Relaxed structures from a DFT study of an O vacancy holding one H in amorphous In-Ga-Sn oxide (In:Ga:Sn = 4:1:1)

They can include metastable forms and reference structures, such as a clean host or a free molecule. Learned potentials proposed many of the starting structures, and made any amorphous part.

A periodic cell (Ga10HIn40O94Sn10, net moment 1 μB), relaxed in HSE06:
155
Lattice="12.7366 0 0 0 12.7366 0 0 0 12.7366" pbc="T T T"
O 11.876 8.487 0.038
In 1.189 8.521 0.118
O 3.117 5.242 0.217
O 12.482 0.352 0.353
O 10.257 11.365 0.576
In 3.423 0.995 0.848
O 9.541 1.588 0.835
O 4.517 2.736 0.82
O 12.233 3.198 0.751
In 0.553 5.089 0.787
O 11.204 5.801 0.95
In 10.176 3.662 1.027
In 1.048 11.624 1.05
O 6.693 12.261 0.98
Ga 10.827 0.312 1.224
O 5.599 7.138 1.339
In 7.522 8.136 1.438
O 2.184 9.824 1.388
O 8.142 4.442 1.555
O 0.914 7.04 1.61
O 9.69 8.223 1.641
In 6.555 2.83 1.71
O 4.744 10.093 1.737
In 3.38 4.041 2.178
In 10.379 10.083 2.294
O 12.397 10.747 2.308
O 2.011 1.102 2.431
O 1.355 4.076 2.384
In 11.527 7.228 2.524
O 4.633 0.24 2.617
O 5.415 4.415 2.644
Sn 6.058 11.359 2.636
In 0.292 2.27 2.655
O 11.566 0.843 2.871
O 7.281 9.672 2.871
O 10.434 3.851 3.085
O 3.31 5.98 3.064
Ga 3.405 9.895 3.057
Sn 5.29 6.314 3.227
Ga 1.797 6.926 3.307
O 7.283 6.828 3.371
In 8.705 5.128 3.462
O 2.372 11.384 3.511
O 9.767 11.479 3.604
O 6.727 2.466 3.712
O 2.189 8.651 3.858
Sn 3.196 0.439 3.979
O 10.303 6.341 4.035
O 0.228 6.364 4.029
O 11.532 8.832 3.97
In 0.624 10.028 3.985
O 3.687 2.792 4.138
O 7.176 12.141 4.072
O 4.887 10.418 4.24
In 11.827 4.704 4.373
O 4.802 7.768 4.529
In 6.735 8.6 4.613
In 11.245 12.465 4.633
O 0.355 3.017 4.727
Ga 5.397 3.439 4.65
In 6.877 1.039 5.193
O 5.456 5.215 5.157
In 8.55 11.021 5.241
O 0.206 11.526 5.316
O 8.137 4.657 5.379
O 8.709 8.853 5.45
O 2.092 0.986 5.526
In 10.435 7.753 5.541
O 4.738 0.111 5.637
In 2.279 3.289 5.691
O 10.628 1.254 5.826
O 11.115 4.318 6.235
O 2.739 5.323 6.216
O 6.787 10.144 6.2
Sn 4.896 10.825 6.219
O 10.381 11.088 6.233
O 5.835 2.456 6.295
Ga 6.891 5.619 6.306
O 2.862 10.894 6.337
In 4.035 7.068 6.429
O 6.42 7.353 6.648
O 7.928 0.062 6.705
In 12.073 2.526 6.69
Ga 9.415 4.463 6.806
Sn 1.399 12.243 6.758
O 9.138 6.472 6.884
O 2.027 8.089 7.049
O 8.613 2.748 7.059
Ga 9.473 1.104 7.241
O 11.614 7.214 7.28
O 4.455 9.163 7.448
Sn 4.539 1.043 7.471
O 3.485 2.73 7.455
In 7.764 8.687 7.51
O 1.026 3.412 7.555
O 0.099 0.719 7.66
Ga 2.583 9.716 7.767
O 6.704 4.9 8.028
O 5.341 11.698 8.04
O 0.859 10.697 8.068
O 2.806 0.231 8.23
In 2.722 4.811 8.242
Sn 0.523 7.684 8.232
O 9.733 8.841 8.23
In 10.651 10.662 8.155
In 7.036 2.931 8.331
O 10.789 2.193 8.422
O 4.15 6.322 8.42
O 9.536 12.502 8.648
O 9.83 4.813 8.72
Sn 9.982 6.834 8.682
O 5.967 1.295 8.858
In 1.801 1.971 8.859
In 7.299 12.226 8.852
O 1.088 5.993 9.107
O 7.214 9.922 9.265
In 5.935 6.25 9.405
O 8.005 7.165 9.388
In 11.468 0.513 9.471
In 5.016 9.89 9.491
O 2.927 10.085 9.576
O 2.79 3.564 9.919
O 11.615 11.172 9.915
O 8.308 2.612 9.997
Sn 10.197 3.342 10.044
In 1.29 11.336 10.088
O 0.759 0.707 10.26
O 11.225 6.633 10.301
Ga 12.643 5.414 10.373
O 12.216 3.671 10.469
O 5.701 8.003 10.605
Sn 7.736 8.55 10.874
O 7.683 12.379 10.953
O 10.674 1.587 11.091
O 9.707 8.878 11.117
O 5.608 5.214 11.299
O 5.186 10.908 11.317
In 8.478 1.386 11.759
In 3.641 3.651 11.754
O 9.601 4.344 11.766
H 0.705 5.796 11.777
In 11.19 10.257 11.797
In 0.158 1.996 11.891
O 0.647 10.456 11.853
O 3.104 8.287 12.039
In 7.579 4.802 12.2
Ga 6.777 11.331 12.185
O 8.11 6.912 12.304
In 10.298 7.165 12.315
O 2.159 2.325 12.414
In 4.487 6.799 12.367
O 7.051 2.757 12.481
O 7.335 9.58 12.531
O 2.778 12.087 12.624
In 3.763 10.227 12.654

A periodic cell (Ga10HIn40O94Sn10, charge -1), relaxed in r2SCAN:
155
Lattice="12.7366 0 0 0 12.7366 0 0 0 12.7366" pbc="T T T"
In 1.125 8.337 0.127
O 11.784 8.274 0.095
O 12.567 0.283 0.376
O 10.168 11.385 0.502
O 2.472 4.88 0.608
In 3.422 0.977 0.715
O 4.44 2.776 0.827
O 12.309 3.11 0.767
O 9.659 1.54 0.852
In 0.45 5.075 0.903
O 11.163 5.734 0.937
O 6.669 12.24 0.941
In 10.216 3.618 1.005
In 1.042 11.475 1.04
Ga 10.915 0.234 1.233
O 5.455 7.173 1.249
In 7.415 8.074 1.323
O 2.149 9.655 1.38
O 8.17 4.428 1.452
O 9.516 8.312 1.617
In 6.442 2.926 1.666
O 4.689 10.108 1.706
O 0.723 7.063 1.914
O 12.236 10.56 2.108
In 11.353 7.444 2.237
In 10.083 10.183 2.294
O 2.168 1.619 2.408
In 3.068 3.917 2.423
O 4.619 0.315 2.537
Sn 6 11.376 2.606
In 0.167 2.266 2.742
O 5.223 4.423 2.671
O 0.875 4.308 2.83
O 7.265 9.693 2.782
O 11.662 0.659 2.913
Ga 3.307 9.957 2.999
O 10.485 3.72 3.076
Sn 5.177 6.361 3.122
O 3.178 5.976 3.228
O 2.206 11.56 3.178
In 8.776 5.094 3.348
O 7.252 6.775 3.274
Ga 1.718 7.003 3.509
O 6.714 2.598 3.676
O 9.746 11.565 3.691
O 10.46 6.306 3.836
Sn 3.185 0.518 3.897
O 2.131 8.771 3.93
O 11.475 8.818 3.913
In 0.478 10.054 3.859
O 7.122 12.177 4.025
O 4.689 10.613 4.182
O 3.609 2.857 4.279
In 11.925 4.696 4.279
O 4.841 7.911 4.384
In 6.878 8.573 4.53
Ga 5.345 3.528 4.638
O 0.259 2.856 4.849
O 0.439 6.445 4.777
In 11.212 12.532 4.812
In 6.851 1.122 5.107
O 5.364 5.327 5.161
O 8.241 4.68 5.277
In 8.508 11.136 5.319
O 0.177 11.442 5.314
In 10.507 7.693 5.43
O 8.81 8.929 5.404
O 2.03 0.923 5.455
O 4.677 0.171 5.608
O 10.397 1.41 5.777
In 2.167 3.111 5.845
Ga 6.948 5.645 6.116
O 6.746 10.152 6.106
O 5.777 2.507 6.209
O 11.189 4.43 6.23
Sn 4.858 10.893 6.187
O 2.404 5.241 6.322
In 4.273 7.271 6.344
O 2.804 10.854 6.366
O 10.324 11.272 6.376
O 6.568 7.427 6.473
O 7.858 0.106 6.622
In 11.978 2.483 6.712
Ga 9.433 4.499 6.827
Sn 0.857 6.499 6.783
O 9.299 6.52 6.792
O 2.203 7.964 6.812
Sn 1.389 12.238 6.76
O 11.847 7.393 7.143
Ga 9.32 1.21 7.268
O 8.534 2.881 7.273
O 4.471 9.203 7.416
O 12.529 0.415 7.494
Sn 4.636 1.15 7.457
In 7.926 8.763 7.46
O 3.555 2.844 7.56
O 0.978 3.14 7.632
Ga 2.466 9.549 7.709
O 6.903 4.984 7.791
In 11.332 10.418 7.889
O 0.744 10.53 8.002
O 5.33 11.78 8.013
O 2.789 0.339 8.149
O 9.953 8.904 8.144
O 4.35 6.354 8.217
In 3.014 4.818 8.33
O 10.858 2.261 8.466
Sn 10.229 6.92 8.557
O 9.361 0.044 8.732
O 9.927 4.9 8.722
O 1.156 5.943 8.723
O 6.071 1.396 8.848
In 7.087 3.197 8.797
In 7.314 12.259 8.848
In 1.901 2.008 9.105
In 6.163 6.28 9.221
O 8.143 7.288 9.207
O 7.228 9.958 9.193
In 11.354 0.436 9.414
In 5.003 9.898 9.416
O 2.859 10.052 9.481
O 11.603 11.107 9.902
O 2.727 3.723 10.012
Sn 10.423 3.437 10.06
In 1.193 11.227 10.108
O 0.706 0.591 10.167
O 8.525 2.732 10.249
Ga 0.178 5.566 10.22
O 11.399 6.693 10.191
O 6.312 4.577 10.402
O 12.402 3.816 10.51
O 5.74 7.961 10.484
Sn 7.761 8.536 10.798
O 7.667 12.348 10.969
O 10.851 1.632 11.115
O 9.737 8.761 11.079
O 5.135 10.858 11.271
H 0.816 6.102 11.626
O 9.824 4.546 11.745
In 8.582 1.271 11.806
In 11.141 10.131 11.813
In 0.193 1.928 11.863
In 3.559 3.829 11.89
In 7.705 4.588 11.937
O 0.582 10.276 11.866
O 3.023 8.184 11.998
O 2.273 2.105 12.052
In 4.449 6.645 12.147
In 10.278 6.866 12.058
O 8.058 6.832 12.171
Ga 6.724 11.3 12.154
O 7.112 2.616 12.519
O 7.314 9.555 12.46
In 3.727 10.092 12.607
O 2.753 11.975 12.622

A periodic cell (Ga10HIn40O94Sn10, charge -1), relaxed in HSE06:
155
Lattice="12.7366 0 0 0 12.7366 0 0 0 12.7366" pbc="T T T"
In 1.117 8.344 0.135
O 11.782 8.297 0.095
O 12.579 0.299 0.395
O 10.202 11.389 0.496
O 2.426 4.861 0.616
In 3.394 0.998 0.735
O 9.655 1.548 0.814
O 4.422 2.78 0.82
O 12.292 3.109 0.777
In 0.419 5.067 0.926
O 11.155 5.756 0.92
In 10.207 3.62 1.007
In 1.028 11.472 1.028
O 6.639 12.195 0.952
Ga 10.916 0.257 1.214
O 5.479 7.164 1.253
In 7.42 8.093 1.329
O 2.118 9.667 1.379
O 8.177 4.444 1.468
In 6.418 2.967 1.654
O 9.516 8.344 1.654
O 4.655 10.097 1.726
O 0.703 7.062 1.915
O 12.245 10.586 2.137
In 11.34 7.444 2.243
In 10.127 10.204 2.282
O 2.147 1.596 2.424
In 3.059 3.953 2.431
O 4.595 0.295 2.551
Sn 5.974 11.351 2.616
In 0.163 2.263 2.747
O 5.207 4.443 2.65
O 0.863 4.301 2.837
O 7.208 9.665 2.794
O 11.619 0.689 2.909
Ga 3.285 9.965 3.015
O 10.488 3.752 3.066
Sn 5.187 6.368 3.128
O 3.183 6.007 3.202
O 2.192 11.551 3.197
O 7.254 6.775 3.284
In 8.786 5.107 3.357
Ga 1.707 7.005 3.506
O 6.673 2.576 3.642
O 9.744 11.537 3.702
O 10.469 6.31 3.843
Sn 3.163 0.498 3.888
O 2.112 8.773 3.924
O 11.499 8.802 3.924
In 0.472 10.058 3.876
O 7.115 12.148 4.011
O 4.67 10.608 4.202
O 3.589 2.883 4.26
In 11.927 4.689 4.291
O 4.858 7.887 4.418
In 6.887 8.556 4.545
Ga 5.333 3.517 4.622
O 0.458 6.424 4.786
In 11.199 12.528 4.8
O 0.261 2.848 4.85
In 6.825 1.095 5.065
O 5.381 5.31 5.139
O 8.251 4.684 5.276
In 8.504 11.129 5.322
O 0.177 11.469 5.304
In 10.509 7.692 5.433
O 8.81 8.921 5.421
O 2.05 0.916 5.453
O 4.682 0.157 5.62
O 10.424 1.396 5.792
In 2.163 3.105 5.838
Ga 6.942 5.623 6.117
O 6.746 10.143 6.106
O 5.779 2.484 6.166
O 11.189 4.402 6.223
Sn 4.864 10.896 6.199
O 2.383 5.221 6.336
In 4.3 7.294 6.377
O 2.807 10.859 6.385
O 10.325 11.262 6.368
O 6.586 7.412 6.49
O 7.864 0.117 6.58
In 11.987 2.475 6.719
Ga 9.444 4.492 6.825
Sn 0.876 6.5 6.786
O 9.319 6.505 6.791
O 2.22 7.958 6.832
Sn 1.394 12.24 6.753
O 11.855 7.353 7.131
Ga 9.31 1.21 7.249
O 8.548 2.886 7.286
Sn 4.646 1.171 7.431
O 4.476 9.216 7.429
O 12.551 0.409 7.508
O 3.567 2.852 7.509
In 7.935 8.762 7.468
O 0.991 3.104 7.631
Ga 2.463 9.555 7.713
O 6.89 4.967 7.79
In 11.318 10.429 7.889
O 0.731 10.525 7.993
O 5.354 11.773 8.022
O 2.814 0.351 8.123
O 9.973 8.888 8.124
O 4.362 6.323 8.209
In 3.017 4.796 8.323
O 10.875 2.264 8.47
Sn 10.233 6.909 8.544
O 9.352 0.048 8.713
O 9.941 4.896 8.728
O 1.164 5.923 8.72
O 6.083 1.414 8.809
In 7.118 3.204 8.819
In 7.313 12.275 8.848
In 1.911 1.981 9.091
In 6.176 6.277 9.214
O 8.159 7.293 9.201
O 7.239 9.954 9.197
In 11.355 0.447 9.406
In 5.008 9.909 9.419
O 2.853 10.068 9.475
O 11.589 11.12 9.887
O 2.809 3.655 9.983
Sn 10.435 3.432 10.063
In 1.171 11.219 10.085
O 0.724 0.579 10.164
O 8.556 2.691 10.235
Ga 0.169 5.586 10.213
O 11.388 6.705 10.18
O 6.393 4.604 10.403
O 12.397 3.844 10.52
O 5.761 7.957 10.461
Sn 7.766 8.534 10.787
O 7.631 12.371 10.976
O 10.889 1.635 11.102
O 9.735 8.777 11.082
O 5.122 10.829 11.284
H 0.82 6.137 11.616
O 9.821 4.524 11.749
In 8.541 1.293 11.807
In 11.139 10.138 11.795
O 0.572 10.288 11.849
In 0.186 1.929 11.865
In 3.514 3.833 11.901
In 7.725 4.633 11.968
In 10.295 6.889 12.045
O 3.023 8.192 12.033
O 2.244 2.116 12.076
In 4.441 6.645 12.159
O 8.092 6.847 12.177
Ga 6.711 11.288 12.152
O 7.319 9.547 12.444
O 7.116 2.663 12.527
In 3.712 10.101 12.629
O 2.76 11.983 12.67

A periodic cell (Ga10HIn40O94Sn10, charge +1), relaxed in r2SCAN:
155
Lattice="12.7366 0 0 0 12.7366 0 0 0 12.7366" pbc="T T T"
In 1.085 8.418 0.186
O 11.752 8.366 0.158
O 12.618 0.465 0.418
O 3.03 5.044 0.442
O 10.205 11.45 0.523
O 12.357 3.212 0.648
In 0.622 5.192 0.587
O 9.642 1.624 0.834
O 4.472 2.619 0.757
In 4.184 0.604 0.874
O 11.169 5.764 0.932
O 6.17 12.283 0.901
In 10.268 3.699 1
In 1.094 11.632 1.061
Ga 10.913 0.328 1.212
O 5.476 7.114 1.274
In 7.434 8.074 1.38
O 2.127 9.748 1.406
O 8.161 4.447 1.523
O 9.526 8.333 1.678
In 6.565 2.953 1.792
O 4.659 10.102 1.778
O 0.756 7.064 1.91
O 12.301 10.716 2.16
In 3.158 3.89 2.307
In 11.366 7.403 2.263
In 10.212 10.194 2.29
O 2.286 1.626 2.362
O 1.043 4.309 2.543
In 0.272 2.294 2.551
O 5.254 4.379 2.681
Sn 5.989 11.293 2.743
O 7.233 9.662 2.84
O 4.767 0.343 2.888
O 11.656 0.79 2.88
O 10.466 3.774 3.078
Ga 3.3 9.958 3.071
Sn 5.196 6.327 3.162
O 2.255 11.593 3.237
O 3.211 5.925 3.269
O 7.252 6.78 3.305
In 8.773 5.134 3.415
Ga 1.747 6.967 3.501
O 9.777 11.543 3.699
O 6.689 2.575 3.84
Sn 3.115 0.584 3.939
O 10.466 6.322 3.895
O 2.134 8.748 3.943
O 11.51 8.824 3.902
In 0.503 10.061 3.872
O 7.188 12.18 4.02
In 11.935 4.698 4.223
O 3.645 2.864 4.32
O 4.706 10.558 4.277
O 4.848 7.863 4.433
In 6.871 8.544 4.612
O 0.277 2.918 4.737
In 11.238 12.578 4.727
Ga 5.348 3.533 4.751
O 0.485 6.36 4.778
In 6.657 1.022 5.198
O 5.42 5.304 5.244
In 8.541 11.131 5.338
O 0.188 11.5 5.285
O 8.238 4.727 5.36
O 2.05 1 5.54
In 10.501 7.731 5.451
O 8.805 8.947 5.458
In 2.107 3.236 5.675
O 4.688 0.161 5.798
O 10.538 1.433 5.782
O 6.749 10.162 6.177
O 11.331 4.471 6.255
Ga 6.963 5.635 6.303
Sn 4.84 10.863 6.284
O 2.426 5.22 6.377
In 4.235 7.214 6.371
O 2.778 10.823 6.38
O 10.343 11.359 6.421
O 5.644 2.528 6.45
O 7.859 0.112 6.62
O 6.56 7.412 6.55
In 12.082 2.504 6.76
Ga 9.549 4.523 6.791
Sn 0.789 6.445 6.824
O 9.301 6.534 6.825
Sn 1.377 12.227 6.753
O 2.159 7.895 6.855
O 8.64 2.859 7.111
Ga 9.383 1.149 7.187
O 11.831 7.469 7.17
In 7.867 8.754 7.535
O 4.428 9.152 7.456
O 12.632 0.508 7.573
O 1.246 3.079 7.611
Sn 4.584 1.095 7.705
Ga 2.413 9.502 7.706
In 11.303 10.332 7.865
O 6.861 4.946 8.024
O 0.695 10.513 7.962
O 5.293 11.698 8.144
O 2.767 0.275 8.175
O 4.361 6.229 8.174
O 9.868 8.905 8.224
O 10.846 2.261 8.445
In 7.096 2.979 8.436
In 2.918 4.762 8.431
Sn 10.184 6.931 8.612
O 9.31 0.097 8.749
O 3.788 2.814 8.692
O 9.943 4.909 8.676
O 1.019 5.785 8.759
O 6.155 1.253 8.945
In 7.334 12.158 8.902
In 1.862 1.863 9.207
O 8.046 7.241 9.3
O 7.175 9.923 9.286
In 11.301 0.408 9.401
In 6.012 6.236 9.399
In 4.92 9.861 9.462
O 2.772 9.991 9.489
O 11.549 11.057 9.875
Sn 10.291 3.449 10.02
In 1.092 11.151 10.072
O 0.587 0.495 10.239
O 8.29 2.956 10.206
O 11.349 6.708 10.255
O 12.283 3.754 10.418
Ga 0.094 5.539 10.401
O 3.221 5.341 10.531
O 5.645 7.944 10.609
H 2.349 5.596 10.889
Sn 7.71 8.529 10.873
O 10.669 1.631 11.062
O 9.684 8.792 11.138
O 7.655 12.365 11.052
O 2.154 2.539 11.195
O 5.692 5.071 11.291
O 5.064 10.851 11.29
In 8.551 1.371 11.756
In 0.107 2.014 11.753
In 3.812 3.646 11.76
O 9.749 4.547 11.752
In 11.109 10.172 11.82
O 0.577 10.371 11.926
In 7.649 4.644 12.056
In 10.26 6.925 12.122
O 2.998 8.171 12.071
Ga 6.652 11.308 12.155
In 4.405 6.663 12.258
O 8.041 6.868 12.254
O 7.266 9.598 12.53
O 7.068 2.637 12.58
In 3.696 10.094 12.661
O 2.871 12.093 12.727

A periodic cell (Ga10HIn40O94Sn10, charge +1), relaxed in HSE06:
155
Lattice="12.7366 0 0 0 12.7366 0 0 0 12.7366" pbc="T T T"
O 2.889 12.078 0.004
O 11.757 8.374 0.145
In 1.085 8.412 0.187
O 12.617 0.447 0.384
O 3.041 5.024 0.471
O 10.226 11.454 0.504
O 12.332 3.211 0.637
In 0.557 5.208 0.579
O 4.489 2.553 0.708
In 4.266 0.543 0.826
O 9.648 1.635 0.811
O 11.128 5.791 0.921
O 6.19 12.251 0.932
In 10.25 3.708 0.994
In 1.087 11.623 1.032
Ga 10.92 0.342 1.18
O 5.495 7.116 1.303
In 7.443 8.094 1.392
O 2.116 9.751 1.382
O 8.163 4.465 1.566
O 9.527 8.373 1.714
In 6.535 2.99 1.791
O 4.63 10.122 1.792
O 0.727 7.087 1.919
O 12.303 10.702 2.149
In 11.346 7.418 2.266
In 10.225 10.225 2.267
O 2.215 1.735 2.362
In 3.102 3.943 2.36
O 0.984 4.363 2.534
In 0.201 2.351 2.562
O 5.212 4.396 2.645
Sn 5.959 11.276 2.78
O 4.706 0.331 2.878
O 11.648 0.789 2.856
O 7.183 9.644 2.86
O 10.508 3.799 3.061
Ga 3.268 9.997 3.071
Sn 5.206 6.326 3.188
O 2.21 11.625 3.177
O 3.209 5.972 3.263
O 7.258 6.777 3.318
In 8.797 5.144 3.437
Ga 1.73 6.991 3.503
O 9.768 11.534 3.695
Sn 3.025 0.626 3.84
O 6.628 2.556 3.818
O 10.48 6.33 3.905
O 2.111 8.78 3.93
O 11.521 8.809 3.924
In 0.473 10.062 3.869
O 7.17 12.176 4.016
In 11.952 4.72 4.243
O 3.611 2.908 4.322
O 4.663 10.579 4.296
O 4.873 7.847 4.472
In 6.891 8.523 4.627
O 0.285 2.924 4.734
In 11.231 12.569 4.704
Ga 5.325 3.518 4.768
O 0.518 6.353 4.807
In 6.657 1.021 5.196
O 5.44 5.293 5.224
O 0.211 11.538 5.244
In 8.537 11.126 5.331
O 8.238 4.725 5.362
O 2.112 0.98 5.529
In 10.509 7.731 5.468
O 8.809 8.939 5.471
In 2.094 3.212 5.704
O 10.545 1.403 5.778
O 4.764 0.143 5.872
O 11.312 4.427 6.238
O 6.75 10.15 6.168
Ga 6.96 5.62 6.312
Sn 4.855 10.871 6.307
O 5.634 2.534 6.435
O 2.416 5.184 6.418
In 4.277 7.26 6.415
O 2.791 10.827 6.405
O 10.361 11.317 6.378
O 7.877 0.111 6.585
O 6.586 7.403 6.575
Sn 1.387 12.223 6.738
In 12.064 2.483 6.751
Ga 9.548 4.508 6.786
Sn 0.831 6.441 6.848
O 9.318 6.516 6.82
O 2.188 7.889 6.886
O 8.639 2.846 7.099
Ga 9.382 1.136 7.176
O 11.845 7.389 7.167
In 7.89 8.76 7.542
O 4.44 9.168 7.472
O 12.637 0.483 7.556
O 1.204 3.037 7.6
Sn 4.586 1.102 7.697
Ga 2.42 9.512 7.72
In 11.287 10.363 7.874
O 6.849 4.939 8.037
O 0.686 10.507 7.951
O 2.777 0.277 8.155
O 4.388 6.231 8.187
O 9.909 8.875 8.183
O 5.321 11.663 8.191
O 10.838 2.24 8.437
In 7.112 2.977 8.429
In 2.959 4.764 8.443
O 3.755 2.801 8.646
Sn 10.191 6.906 8.596
O 9.322 0.046 8.713
O 9.935 4.892 8.672
O 1.054 5.769 8.784
O 6.158 1.257 8.907
In 7.338 12.165 8.922
In 1.846 1.843 9.178
O 8.084 7.246 9.306
O 7.232 9.936 9.285
In 11.296 0.408 9.396
In 6.038 6.255 9.416
In 4.939 9.876 9.476
O 2.776 10.004 9.496
O 11.546 11.063 9.868
Sn 10.277 3.431 10.011
In 1.083 11.148 10.053
O 0.581 0.482 10.216
O 8.314 2.879 10.162
O 11.34 6.688 10.241
O 12.247 3.754 10.419
Ga 0.085 5.521 10.397
O 3.251 5.268 10.552
O 5.693 7.996 10.563
H 2.387 5.564 10.883
Sn 7.732 8.547 10.861
O 10.674 1.619 11.048
O 9.699 8.81 11.129
O 7.63 12.402 11.071
O 2.1 2.523 11.16
O 5.742 5.169 11.317
O 5.077 10.833 11.323
In 0.08 2.008 11.741
O 9.71 4.514 11.749
In 8.537 1.407 11.756
In 3.713 3.595 11.821
In 11.123 10.177 11.809
O 0.579 10.359 11.899
In 7.649 4.723 12.129
In 10.277 6.953 12.101
O 3.02 8.134 12.111
Ga 6.671 11.299 12.17
In 4.407 6.619 12.322
O 8.081 6.907 12.277
O 7.301 9.6 12.526
O 7.1 2.707 12.597
In 3.697 10.073 12.669

A periodic cell (Ga10HIn40O94Sn10, charge +1), relaxed in r2SCAN:
155
Lattice="12.7366 0 0 0 12.7366 0 0 0 12.7366" pbc="T T T"
O 11.785 8.306 0.147
In 1.132 8.328 0.156
O 12.504 0.321 0.325
O 10.182 11.411 0.5
In 0.349 5.118 0.597
O 12.168 3.126 0.742
O 9.5 1.578 0.845
In 3.387 0.959 0.863
O 4.46 2.781 0.927
In 10.134 3.635 1.038
O 11.05 5.753 1.006
In 0.955 11.493 1.032
O 6.622 12.243 0.982
Ga 10.837 0.333 1.165
O 5.567 7.137 1.299
In 7.471 8.114 1.388
O 2.108 9.694 1.386
O 8.12 4.426 1.511
In 6.52 2.888 1.739
O 9.544 8.35 1.668
O 4.67 10.077 1.714
O 0.716 7.015 1.914
O 12.241 10.62 2.224
In 11.367 7.45 2.288
In 10.125 10.228 2.277
In 3.21 3.862 2.437
O 1.165 4.251 2.365
O 2.173 1.518 2.53
O 4.612 0.271 2.612
In 0.218 2.313 2.634
Sn 5.989 11.333 2.638
O 5.315 4.409 2.737
O 11.618 0.758 2.84
O 7.233 9.66 2.849
Ga 3.305 9.912 3.015
O 10.44 3.758 3.115
O 3.229 5.951 3.103
Sn 5.221 6.339 3.184
O 2.215 11.487 3.281
In 8.747 5.128 3.414
O 7.268 6.781 3.353
Ga 1.739 6.93 3.481
O 9.724 11.54 3.718
O 6.736 2.543 3.756
O 10.437 6.334 3.895
O 2.161 8.691 3.922
In 0.532 10.016 3.925
Sn 3.177 0.43 3.985
O 11.552 8.777 3.996
O 7.116 12.104 4.07
O 4.699 10.541 4.214
O 3.699 2.838 4.313
In 11.876 4.733 4.27
O 4.845 7.83 4.49
In 6.857 8.552 4.615
O 0.337 3.009 4.712
Ga 5.414 3.497 4.74
In 11.246 12.52 4.686
O 0.526 6.302 4.792
In 6.806 1.028 5.145
O 5.383 5.272 5.279
O 0.154 11.445 5.347
O 8.218 4.722 5.365
In 8.527 11.094 5.365
O 2.01 0.939 5.505
In 10.518 7.703 5.493
O 8.809 8.915 5.475
O 4.667 0.13 5.655
O 10.551 1.368 5.763
In 2.211 3.162 5.781
O 11.236 4.458 6.232
O 6.745 10.112 6.173
Sn 4.842 10.809 6.215
Ga 6.934 5.625 6.279
O 5.87 2.459 6.352
O 2.529 5.295 6.376
In 4.209 7.174 6.446
O 2.787 10.809 6.378
O 10.333 11.364 6.436
O 6.528 7.381 6.629
O 7.879 0.082 6.658
In 12.018 2.529 6.687
Ga 9.497 4.526 6.817
Sn 1.38 12.205 6.767
Sn 0.874 6.413 6.861
O 9.297 6.543 6.865
O 2.155 7.935 6.885
O 8.693 2.814 7.096
Ga 9.435 1.097 7.208
O 11.871 7.327 7.194
Sn 4.565 1.043 7.53
O 3.512 2.755 7.488
In 7.932 8.707 7.525
O 4.434 9.152 7.476
O 0 0.604 7.638
O 0.991 3.318 7.558
Ga 2.434 9.527 7.753
In 11.307 10.418 7.924
O 6.856 4.897 7.984
O 0.715 10.555 8.019
O 5.319 11.72 8.032
O 2.77 0.241 8.216
O 9.968 8.877 8.197
In 7.113 2.92 8.369
In 2.998 4.705 8.392
O 4.322 6.275 8.359
O 10.869 2.257 8.462
Sn 10.285 6.902 8.62
O 9.961 4.897 8.699
O 9.346 0.072 8.771
O 5.993 1.313 8.93
In 1.715 1.929 8.92
O 1.183 5.856 8.855
In 7.322 12.202 8.866
O 7.225 9.937 9.24
In 6.13 6.262 9.336
O 8.111 7.246 9.297
In 4.966 9.928 9.445
In 11.326 0.467 9.485
O 2.823 10.059 9.516
O 11.6 11.144 9.917
O 2.864 3.438 9.998
Sn 10.315 3.437 10.047
In 1.181 11.264 10.125
O 8.293 2.939 10.157
O 0.691 0.642 10.265
O 11.434 6.63 10.28
Ga 0.206 5.47 10.397
O 12.355 3.701 10.476
O 5.723 7.999 10.554
Sn 7.785 8.568 10.837
O 7.619 12.383 10.983
O 10.643 1.655 11.116
O 9.762 8.759 11.088
O 5.67 5.158 11.184
O 5.113 10.877 11.302
In 8.469 1.383 11.727
In 3.836 3.527 11.776
O 9.734 4.539 11.75
In 11.145 10.146 11.82
In 0.188 2 11.871
O 0.579 10.287 11.877
In 7.622 4.676 12.022
O 3.064 8.213 12.022
In 10.277 6.886 12.109
In 4.699 6.927 12.173
O 8.053 6.873 12.224
Ga 6.706 11.325 12.184
H 2.451 5.653 12.25
O 2.202 2.311 12.413
O 6.968 2.699 12.486
O 7.32 9.582 12.492
In 3.67 10.171 12.629
O 2.689 12.04 12.647
O 3.278 5.364 12.681
